Relaxed structures: P4/nmm CaHCl(001) on I-42d CuInS2(110)

6 cells of CaHCl(001) on 2 of CuInS2(110), with [100] along [1-10]; the film is strained by +2.1% and −2.8% in the plane and +0.6% along its normal. The learned potential PET-MAD placed the film on the substrate, for up to three pairs of terminations. DFT then relaxed up to 6 Å on each side of the interface, with the rest of the substrate held and the rest of the film rigid, and the same atoms of each slab alone.

The interface (36 Ca, 36 Cl, 24 Cu, 36 H, 24 In and 48 S atoms), relaxed in r2SCAN+rVV10:
204
Lattice="4.4591 6.3681 0 -9.0945 6.3681 0 0 0 56" pbc="T T F"
S 1.046 3.769 6.783
S -1.272 10.137 6.783
S -1.075 0.843 6.907
S -3.393 7.211 6.907
In -5.427 5.997 7.515
In 1.35 5.997 7.515
Cu -0.854 2.984 7.583
Cu -3.172 9.352 7.583
Cu -4.719 3.312 8.765
Cu 2.058 3.312 8.765
S -2.435 3.916 8.852
In -9.027 6.399 8.932
In -2.251 6.399 8.932
S -4.753 10.284 8.852
S -6.765 7.344 9.072
S 0.012 7.344 9.072
S -5.639 4.064 10.757
S 1.138 4.064 10.757
In -1.183 3.179 10.866
Cu -5.688 6.367 10.866
Cu 1.089 6.367 10.866
In -3.501 9.547 10.866
S -3.504 7.072 10.992
S 3.273 7.072 10.992
S -6.908 7.072 12.703
S -0.131 7.072 12.703
Cu 0 0 12.816
In -4.547 3.184 12.816
In 2.229 3.184 12.816
Cu -2.318 6.368 12.816
S -2.231 4.072 12.929
S -4.549 10.441 12.929
S -1.072 0.888 14.647
S -3.39 7.256 14.647
Cu -1.159 3.184 14.76
In -5.706 6.368 14.76
In 1.071 6.368 14.76
Cu -3.477 9.552 14.76
S 1.028 3.888 14.872
S -1.29 10.256 14.872
S -2.36 3.888 16.59
S -4.678 10.256 16.59
In 0 0 16.703
Cu -4.547 3.184 16.703
Cu 2.23 3.184 16.703
In -2.318 6.368 16.703
S -6.778 7.256 16.816
S -0.001 7.257 16.816
S -5.619 4.072 18.534
S 1.157 4.073 18.534
In -1.159 3.184 18.647
Cu -5.706 6.368 18.647
Cu 1.071 6.368 18.647
In -3.477 9.552 18.647
S -3.519 7.072 18.759
S 3.257 7.072 18.759
S -6.908 7.072 20.477
S -0.131 7.072 20.477
Cu 0 0 20.59
In -4.547 3.184 20.59
In 2.23 3.184 20.59
Cu -2.318 6.368 20.59
S -2.231 4.072 20.703
S -4.549 10.441 20.703
S -1.072 0.888 22.421
S -3.39 7.256 22.421
Cu -1.159 3.184 22.534
In -5.706 6.368 22.534
In 1.071 6.368 22.534
Cu -3.477 9.552 22.534
S 1.028 3.888 22.646
S -1.29 10.256 22.646
S -4.746 10.295 24.305
S -2.298 3.829 24.398
In -2.269 6.306 24.425
Cu -0.013 9.475 24.405
In 4.401 6.399 24.516
Cu 2.162 3.242 24.554
S 0.042 7.195 24.642
S -6.842 7.305 24.553
S -5.611 4.132 26.117
In -3.398 9.537 26.234
S -3.622 7.088 26.34
Cu -5.821 6.407 26.392
In -1.146 3.194 26.539
S 1.17 4.099 26.458
S 3.212 7.07 26.622
Cu 0.982 6.414 26.681
Cu -8.726 6.143 27.829
Cu -2.168 6.307 27.798
In -6.509 9.143 28.007
In -0.073 9.438 28.035
S -4.383 10.312 28.347
S -2.398 4.185 28.429
S -6.703 6.806 28.426
S -0.251 7.106 28.473
Cl -1.128 10.249 30.458
Cl -3.427 7.101 30.591
Cl 1.961 8.105 30.85
Cl -6.573 9.334 30.789
Cl -0.265 4.861 30.878
Cl -4.338 12.447 30.902
Ca -6.055 6.574 31.689
Ca -0.742 7.559 31.706
Ca -3.83 9.743 31.746
Ca -2.947 4.423 31.772
Ca -0.007 2.308 32.03
Ca 2.24 5.527 32.025
H -4.537 5.488 33.031
H -2.278 8.685 33.029
H -2.653 11.302 33.046
H -1.901 6.033 33.096
H -4.934 8.152 33.061
H 0.314 9.226 33.074
H -1.53 3.399 33.214
H 0.691 6.59 33.194
H -7.497 7.6 33.155
H -5.3 10.755 33.175
H 1.155 3.891 33.255
H 3.358 7.092 33.275
Ca -3.411 7.089 34.386
Ca -1.173 10.266 34.41
Ca -0.395 4.98 34.488
Ca 1.82 8.168 34.492
Ca -6.421 9.193 34.503
Ca -4.182 12.374 34.462
Cl 0.023 2.31 35.514
Cl -3.008 4.433 35.514
Cl 2.253 5.494 35.514
Cl -6.039 6.556 35.514
Cl -0.778 7.617 35.514
Cl -3.81 9.74 35.514
Cl -0.377 4.964 37.57
Cl -3.409 7.086 37.57
Cl 1.852 8.148 37.57
Cl -6.44 9.209 37.57
Cl -1.179 10.27 37.57
Cl -4.211 12.393 37.57
Ca 0.023 2.31 38.636
Ca -3.008 4.433 38.636
Ca 2.253 5.494 38.636
Ca -6.039 6.556 38.636
Ca -0.778 7.617 38.636
Ca -3.81 9.74 38.636
H -1.492 3.372 39.966
H 1.138 3.902 39.966
H -4.524 5.494 39.966
H -1.893 6.025 39.966
H 0.737 6.556 39.966
H 3.368 7.086 39.966
H -7.555 7.617 39.966
H -4.925 8.148 39.966
H -2.294 8.678 39.966
H 0.336 9.209 39.966
H -5.326 10.801 39.966
H -2.695 11.332 39.966
Ca -0.377 4.964 41.296
Ca -3.409 7.086 41.296
Ca 1.852 8.148 41.296
Ca -6.44 9.209 41.296
Ca -1.179 10.27 41.296
Ca -4.211 12.393 41.296
Cl 0.023 2.31 42.362
Cl -3.008 4.433 42.362
Cl 2.253 5.494 42.362
Cl -6.039 6.556 42.362
Cl -0.778 7.617 42.362
Cl -3.81 9.74 42.362
Cl -0.377 4.964 44.418
Cl -3.409 7.086 44.418
Cl 1.852 8.148 44.418
Cl -6.44 9.209 44.418
Cl -1.179 10.27 44.418
Cl -4.211 12.393 44.418
Ca 0.02 2.311 45.48
Ca -3.012 4.434 45.48
Ca 2.249 5.495 45.48
Ca -6.044 6.557 45.48
Ca -0.783 7.618 45.48
Ca -3.814 9.741 45.48
H -1.495 3.374 46.798
H 1.134 3.906 46.801
H -4.527 5.496 46.798
H -1.898 6.029 46.801
H 0.734 6.558 46.798
H 3.363 7.09 46.801
H -7.558 7.619 46.798
H -4.929 8.152 46.801
H -2.297 8.68 46.798
H 0.332 9.213 46.801
H -5.329 10.803 46.798
H -2.7 11.336 46.801
Ca -0.38 4.971 48.115
Ca -3.411 7.094 48.115
Ca 1.85 8.155 48.115
Ca -6.443 9.217 48.115
Ca -1.182 10.278 48.115
Ca -4.213 12.401 48.115
Cl 0.022 2.322 49.268
Cl -3.009 4.444 49.268
Cl 2.252 5.506 49.268
Cl -6.041 6.567 49.268
Cl -0.78 7.628 49.268
Cl -3.811 9.751 49.268

The strained slab of P4/nmm CaHCl(001) alone (36 Ca, 36 Cl and 36 H atoms), relaxed in r2SCAN+rVV10:
108
Lattice="4.4591 6.3681 0 -9.0945 6.3681 0 0 0 32" pbc="T T F"
Cl -0.382 4.968 6.696
Cl -3.413 7.092 6.696
Cl 1.847 8.153 6.697
Cl -6.445 9.212 6.696
Cl -1.184 10.275 6.699
Cl -4.217 12.397 6.698
Ca 0.018 2.312 7.852
Ca -3.012 4.434 7.851
Ca 2.248 5.497 7.853
Ca -6.045 6.559 7.851
Ca -0.783 7.618 7.851
Ca -3.817 9.742 7.851
H -1.499 3.37 9.163
H 1.133 3.899 9.168
H -4.53 5.494 9.161
H -1.899 6.023 9.165
H 0.731 6.556 9.163
H 3.362 7.084 9.167
H -7.562 7.616 9.163
H -4.93 8.145 9.165
H -2.3 8.678 9.161
H 0.33 9.207 9.164
H -5.331 10.8 9.163
H -2.7 11.329 9.163
Ca -0.382 4.963 10.485
Ca -3.413 7.085 10.484
Ca 1.847 8.147 10.486
Ca -6.444 9.207 10.486
Ca -1.184 10.269 10.483
Ca -4.215 12.391 10.486
Cl 0.02 2.306 11.55
Cl -3.011 4.429 11.55
Cl 2.25 5.49 11.55
Cl -6.043 6.552 11.55
Cl -0.782 7.613 11.55
Cl -3.813 9.736 11.55
Cl -0.381 4.96 13.606
Cl -3.412 7.082 13.606
Cl 1.849 8.144 13.606
Cl -6.444 9.205 13.606
Cl -1.183 10.267 13.606
Cl -4.214 12.389 13.606
Ca 0.02 2.306 14.672
Ca -3.011 4.429 14.672
Ca 2.25 5.49 14.672
Ca -6.043 6.552 14.672
Ca -0.782 7.613 14.672
Ca -3.813 9.736 14.672
H -1.496 3.368 16.002
H 1.135 3.898 16.002
H -4.527 5.49 16.002
H -1.897 6.021 16.002
H 0.734 6.552 16.002
H 3.364 7.082 16.002
H -7.559 7.613 16.002
H -4.928 8.144 16.002
H -2.298 8.675 16.002
H 0.333 9.205 16.002
H -5.329 10.797 16.002
H -2.699 11.328 16.002
Ca -0.381 4.96 17.332
Ca -3.412 7.082 17.332
Ca 1.849 8.144 17.332
Ca -6.444 9.205 17.332
Ca -1.183 10.267 17.332
Ca -4.214 12.389 17.332
Cl 0.02 2.306 18.398
Cl -3.011 4.429 18.398
Cl 2.25 5.49 18.398
Cl -6.043 6.552 18.398
Cl -0.782 7.613 18.398
Cl -3.813 9.736 18.398
Cl -0.381 4.96 20.454
Cl -3.412 7.082 20.454
Cl 1.849 8.144 20.454
Cl -6.444 9.205 20.454
Cl -1.183 10.267 20.454
Cl -4.214 12.389 20.454
Ca 0.016 2.307 21.517
Ca -3.016 4.43 21.517
Ca 2.245 5.492 21.517
Ca -6.047 6.553 21.517
Ca -0.786 7.614 21.517
Ca -3.818 9.737 21.517
H -1.499 3.37 22.834
H 1.13 3.902 22.837
H -4.53 5.492 22.834
H -1.901 6.025 22.837
H 0.731 6.554 22.834
H 3.36 7.086 22.837
H -7.562 7.615 22.834
H -4.933 8.148 22.837
H -2.301 8.676 22.834
H 0.328 9.209 22.837
H -5.332 10.799 22.834
H -2.703 11.332 22.837
Ca -0.383 4.967 24.151
Ca -3.415 7.09 24.151
Ca 1.846 8.151 24.151
Ca -6.446 9.213 24.151
Ca -1.185 10.274 24.151
Ca -4.217 12.397 24.151
Cl 0.019 2.318 25.305
Cl -3.013 4.44 25.305
Cl 2.248 5.502 25.305
Cl -6.044 6.563 25.305
Cl -0.783 7.624 25.305
Cl -3.815 9.747 25.305
